Relaxed structures from a DFT study of AlCpCl adsorbed on Al-terminated γ-TiAl(110)

They can include metastable forms and reference structures, such as a clean host or a free molecule. Learned potentials proposed many of the starting structures, and made any amorphous part.

A slab (Al49C5ClH5Ti36), relaxed in rev-vdW-DF2 with the first 48 atoms held:
96
Lattice="12.1905 0 0 -4.0635 11.2331 0 0 0 27.5" pbc="T T F"
Al 0 1.404 6
Al 4.064 1.404 6
Al 8.127 1.404 6
Al 0 4.212 6
Al 4.064 4.212 6
Al 8.127 4.212 6
Al 0 7.021 6
Al 4.064 7.021 6
Al 8.127 7.021 6
Al 0 9.829 6
Al 4.064 9.829 6
Al 8.127 9.829 6
Ti 2.032 0 7.404
Ti 6.095 0 7.404
Ti 10.159 0 7.404
Ti 2.032 2.808 7.404
Ti 6.095 2.808 7.404
Ti 10.159 2.808 7.404
Ti -2.032 5.617 7.404
Ti 2.032 5.617 7.404
Ti 6.095 5.617 7.404
Ti -2.032 8.425 7.404
Ti 2.032 8.425 7.404
Ti 6.095 8.425 7.404
Al 0 1.404 8.808
Al 4.064 1.404 8.808
Al 8.127 1.404 8.808
Al 0 4.212 8.808
Al 4.064 4.212 8.808
Al 8.127 4.212 8.808
Al 0 7.021 8.808
Al 4.064 7.021 8.808
Al 8.127 7.021 8.808
Al 0 9.829 8.808
Al 4.064 9.829 8.808
Al 8.127 9.829 8.808
Ti 2.032 0 10.212
Ti 6.095 0 10.212
Ti 10.159 0 10.212
Ti 2.032 2.808 10.212
Ti 6.095 2.808 10.212
Ti 10.159 2.808 10.212
Ti -2.032 5.617 10.212
Ti 2.032 5.617 10.212
Ti 6.095 5.617 10.212
Ti -2.032 8.425 10.212
Ti 2.032 8.425 10.212
Ti 6.095 8.425 10.212
Al 0 1.395 11.641
Al 4.052 1.397 11.645
Al 8.129 1.416 11.615
Al -0.004 4.209 11.631
Al 4.063 4.201 11.636
Al 8.129 4.225 11.631
Al 0 7.023 11.628
Al 4.064 7.009 11.629
Al 8.131 7.035 11.646
Al -0.001 9.84 11.642
Al 4.063 9.817 11.617
Al 8.135 9.83 11.649
Ti 6.152 0.002 13.015
Ti 6.116 2.81 13.046
Ti 10.147 2.815 13.031
Ti -2.028 5.642 13.043
Ti 2.036 5.591 13.034
Ti 6.093 5.616 13.046
Ti 2.04 8.414 13.028
Ti 6.04 11.228 13.014
Ti 2.006 2.791 13.053
Ti 6.068 8.421 13.057
Ti -2 8.453 13.085
Ti -2.05 11.229 13.141
Al 4.125 1.404 14.347
Al -0.018 4.21 14.341
Al 0.028 7.004 14.341
Al -0.086 1.414 14.427
Al 8.134 1.411 14.355
Al 4.068 4.194 14.36
Al 8.137 4.225 14.358
Al 4.051 7.005 14.361
Al 8.121 7.035 14.369
Al 4.046 9.821 14.368
Al 8.038 9.82 14.403
Al 0.165 9.802 14.455
Al -1.952 11.066 15.712
H 10.381 1.442 16.707
Cl -0.226 9.861 16.843
C 11.3 0.923 16.969
H 6.56 10.021 17.095
C 0.353 1.524 17.201
H 0.577 2.589 17.172
C 7.362 10.751 17.189
C 1.297 0.495 17.55
C -3.512 10.48 17.572
H -3.111 9.512 17.867
H 2.211 0.674 18.12

A slab (Al49C5ClH5Ti36), relaxed in rev-vdW-DF2 with the first 48 atoms held:
96
Lattice="12.1905 0 0 -4.0635 11.2331 0 0 0 27.5" pbc="T T F"
Al 0 1.404 6
Al 4.064 1.404 6
Al 8.127 1.404 6
Al 0 4.212 6
Al 4.064 4.212 6
Al 8.127 4.212 6
Al 0 7.021 6
Al 4.064 7.021 6
Al 8.127 7.021 6
Al 0 9.829 6
Al 4.064 9.829 6
Al 8.127 9.829 6
Ti 2.032 0 7.404
Ti 6.095 0 7.404
Ti 10.159 0 7.404
Ti 2.032 2.808 7.404
Ti 6.095 2.808 7.404
Ti 10.159 2.808 7.404
Ti -2.032 5.617 7.404
Ti 2.032 5.617 7.404
Ti 6.095 5.617 7.404
Ti -2.032 8.425 7.404
Ti 2.032 8.425 7.404
Ti 6.095 8.425 7.404
Al 0 1.404 8.808
Al 4.064 1.404 8.808
Al 8.127 1.404 8.808
Al 0 4.212 8.808
Al 4.064 4.212 8.808
Al 8.127 4.212 8.808
Al 0 7.021 8.808
Al 4.064 7.021 8.808
Al 8.127 7.021 8.808
Al 0 9.829 8.808
Al 4.064 9.829 8.808
Al 8.127 9.829 8.808
Ti 2.032 0 10.212
Ti 6.095 0 10.212
Ti 10.159 0 10.212
Ti 2.032 2.808 10.212
Ti 6.095 2.808 10.212
Ti 10.159 2.808 10.212
Ti -2.032 5.617 10.212
Ti 2.032 5.617 10.212
Ti 6.095 5.617 10.212
Ti -2.032 8.425 10.212
Ti 2.032 8.425 10.212
Ti 6.095 8.425 10.212
Al 0 1.392 11.617
Al 4.072 1.405 11.649
Al 8.126 1.416 11.642
Al 0.002 4.224 11.615
Al 4.064 4.203 11.641
Al 8.116 4.206 11.645
Al 0.002 7.034 11.631
Al 4.06 7.018 11.631
Al 8.126 7.01 11.636
Al 0.004 9.844 11.646
Al 4.064 9.831 11.628
Al 8.128 9.818 11.629
Ti 1.976 2.803 13.015
Ti 10.215 2.81 13.015
Ti -2.01 5.618 13.046
Ti 2.02 5.623 13.03
Ti -2.034 8.425 13.046
Ti 6.099 8.4 13.033
Ti 2.035 8.451 13.042
Ti 6.103 11.223 13.028
Ti 6.127 0.029 13.084
Ti 6.078 2.805 13.141
Ti 6.07 5.6 13.053
Ti -2.058 11.23 13.057
Al 8.189 4.213 14.347
Al 4.045 7.02 14.339
Al 4.091 9.813 14.341
Al -0.018 1.397 14.369
Al 3.977 1.397 14.402
Al 0.007 4.219 14.355
Al 3.977 4.223 14.428
Al 0.01 7.034 14.358
Al 8.132 7.002 14.36
Al -0.005 9.844 14.369
Al 8.115 9.814 14.361
Al 8.291 1.377 14.455
Al 6.176 2.644 15.713
H 2.285 4.31 16.706
Cl 7.897 1.431 16.842
C 3.197 3.778 16.967
H 2.492 1.652 17.101
C 3.303 2.372 17.195
C 4.448 4.362 17.199
H 4.687 5.424 17.162
C 4.615 2.085 17.579
C 5.377 3.323 17.553
H 5.004 1.113 17.879
H 6.295 3.492 18.12

A slab (Al49C5ClH5Ti36), relaxed in rev-vdW-DF2 with the first 48 atoms held:
96
Lattice="12.1905 0 0 -4.0635 11.2331 0 0 0 27.5" pbc="T T F"
Al 0 1.404 6
Al 4.064 1.404 6
Al 8.127 1.404 6
Al 0 4.212 6
Al 4.064 4.212 6
Al 8.127 4.212 6
Al 0 7.021 6
Al 4.064 7.021 6
Al 8.127 7.021 6
Al 0 9.829 6
Al 4.064 9.829 6
Al 8.127 9.829 6
Ti 2.032 0 7.404
Ti 6.095 0 7.404
Ti 10.159 0 7.404
Ti 2.032 2.808 7.404
Ti 6.095 2.808 7.404
Ti 10.159 2.808 7.404
Ti -2.032 5.617 7.404
Ti 2.032 5.617 7.404
Ti 6.095 5.617 7.404
Ti -2.032 8.425 7.404
Ti 2.032 8.425 7.404
Ti 6.095 8.425 7.404
Al 0 1.404 8.808
Al 4.064 1.404 8.808
Al 8.127 1.404 8.808
Al 0 4.212 8.808
Al 4.064 4.212 8.808
Al 8.127 4.212 8.808
Al 0 7.021 8.808
Al 4.064 7.021 8.808
Al 8.127 7.021 8.808
Al 0 9.829 8.808
Al 4.064 9.829 8.808
Al 8.127 9.829 8.808
Ti 2.032 0 10.212
Ti 6.095 0 10.212
Ti 10.159 0 10.212
Ti 2.032 2.808 10.212
Ti 6.095 2.808 10.212
Ti 10.159 2.808 10.212
Ti -2.032 5.617 10.212
Ti 2.032 5.617 10.212
Ti 6.095 5.617 10.212
Ti -2.032 8.425 10.212
Ti 2.032 8.425 10.212
Ti 6.095 8.425 10.212
Al 0.011 1.399 11.645
Al 4.059 1.395 11.642
Al 8.129 1.414 11.615
Al 0.001 4.212 11.64
Al 4.06 4.207 11.63
Al 8.132 4.219 11.628
Al -0.004 7.031 11.647
Al 4.058 7.013 11.628
Al 8.132 7.025 11.628
Al -0.008 9.831 11.649
Al 4.062 9.818 11.617
Al 8.132 9.841 11.643
Ti 10.105 0.002 13.014
Ti 6.109 2.808 13.029
Ti 10.147 2.813 13.045
Ti -2.033 5.633 13.05
Ti 2.03 5.608 13.049
Ti 6.094 5.612 13.024
Ti 6.086 8.418 13.029
Ti 2.088 11.229 13.016
Ti 2.045 2.798 13.056
Ti 2.051 8.421 13.056
Ti -2.052 8.451 13.085
Ti -2.017 11.231 13.142
Al 4.081 4.213 14.338
Al 8.104 7.006 14.339
Al -0.062 1.408 14.35
Al 4.146 1.416 14.426
Al 8.126 1.41 14.355
Al -0.008 4.206 14.366
Al 8.12 4.215 14.353
Al 0.005 7.03 14.375
Al 4.073 7.012 14.358
Al 0.086 9.822 14.402
Al 4.08 9.821 14.369
Al 7.968 9.803 14.453
Al -2.11 11.074 15.716
H 5.811 1.58 16.702
Cl 8.372 9.842 16.84
C 4.908 1.031 16.964
H 3.386 2.65 17.147
H 1.59 10.154 17.111
C 3.646 1.593 17.194
C 0.766 10.859 17.203
C 2.737 0.539 17.554
C -0.54 10.549 17.589
H -0.91 9.571 17.895
H 1.817 0.694 18.12

A slab (Al49C5ClH5Ti36), relaxed in rev-vdW-DF2 with the first 48 atoms held:
96
Lattice="12.1905 0 0 -4.0635 11.2331 0 0 0 27.5" pbc="T T F"
Al 0 1.404 6
Al 4.064 1.404 6
Al 8.127 1.404 6
Al 0 4.212 6
Al 4.064 4.212 6
Al 8.127 4.212 6
Al 0 7.021 6
Al 4.064 7.021 6
Al 8.127 7.021 6
Al 0 9.829 6
Al 4.064 9.829 6
Al 8.127 9.829 6
Ti 2.032 0 7.404
Ti 6.095 0 7.404
Ti 10.159 0 7.404
Ti 2.032 2.808 7.404
Ti 6.095 2.808 7.404
Ti 10.159 2.808 7.404
Ti -2.032 5.617 7.404
Ti 2.032 5.617 7.404
Ti 6.095 5.617 7.404
Ti -2.032 8.425 7.404
Ti 2.032 8.425 7.404
Ti 6.095 8.425 7.404
Al 0 1.404 8.808
Al 4.064 1.404 8.808
Al 8.127 1.404 8.808
Al 0 4.212 8.808
Al 4.064 4.212 8.808
Al 8.127 4.212 8.808
Al 0 7.021 8.808
Al 4.064 7.021 8.808
Al 8.127 7.021 8.808
Al 0 9.829 8.808
Al 4.064 9.829 8.808
Al 8.127 9.829 8.808
Ti 2.032 0 10.212
Ti 6.095 0 10.212
Ti 10.159 0 10.212
Ti 2.032 2.808 10.212
Ti 6.095 2.808 10.212
Ti 10.159 2.808 10.212
Ti -2.032 5.617 10.212
Ti 2.032 5.617 10.212
Ti 6.095 5.617 10.212
Ti -2.032 8.425 10.212
Ti 2.032 8.425 10.212
Ti 6.095 8.425 10.212
Al 0.002 1.424 11.624
Al 4.062 1.398 11.643
Al 8.126 1.39 11.642
Al 0.002 4.228 11.635
Al 4.065 4.208 11.624
Al 8.127 4.195 11.625
Al 0.002 7.032 11.639
Al 4.062 7.034 11.626
Al 8.127 7.007 11.609
Al -0.003 9.822 11.636
Al 4.065 9.823 11.645
Al 8.127 9.838 11.611
Ti 1.984 0.01 13.029
Ti 10.211 0.02 13.036
Ti 2.035 2.831 13.049
Ti 10.164 2.816 13.046
Ti 2.031 5.644 13.031
Ti 6.127 5.601 12.984
Ti -2.108 8.415 13.025
Ti 6.152 8.425 13.018
Ti 6.088 2.77 13.054
Ti 10.131 5.615 13.053
Ti 2.051 8.436 13.146
Ti 2.023 11.199 13.083
Al -0.068 7.026 14.339
Al -0.146 9.842 14.317
Al 4.197 9.852 14.343
Al 0.007 1.433 14.364
Al 4.033 1.387 14.363
Al 8.15 1.393 14.361
Al 0.011 4.236 14.369
Al 4.082 4.171 14.417
Al 8.097 4.194 14.362
Al 8.094 7.001 14.363
Al 4.16 7.061 14.403
Al 8.124 9.836 14.364
Al 1.97 8.736 15.729
Cl 4.218 5.589 16.361
H 0.28 10.671 17.43
H 2.964 10.889 17.545
H -0.359 8.055 17.6
C 0.645 8.471 17.647
C 0.98 9.849 17.551
C 2.396 9.964 17.611
C 2.939 8.652 17.741
H 1.94 6.645 17.813
C 1.851 7.727 17.754
H 3.994 8.395 17.807
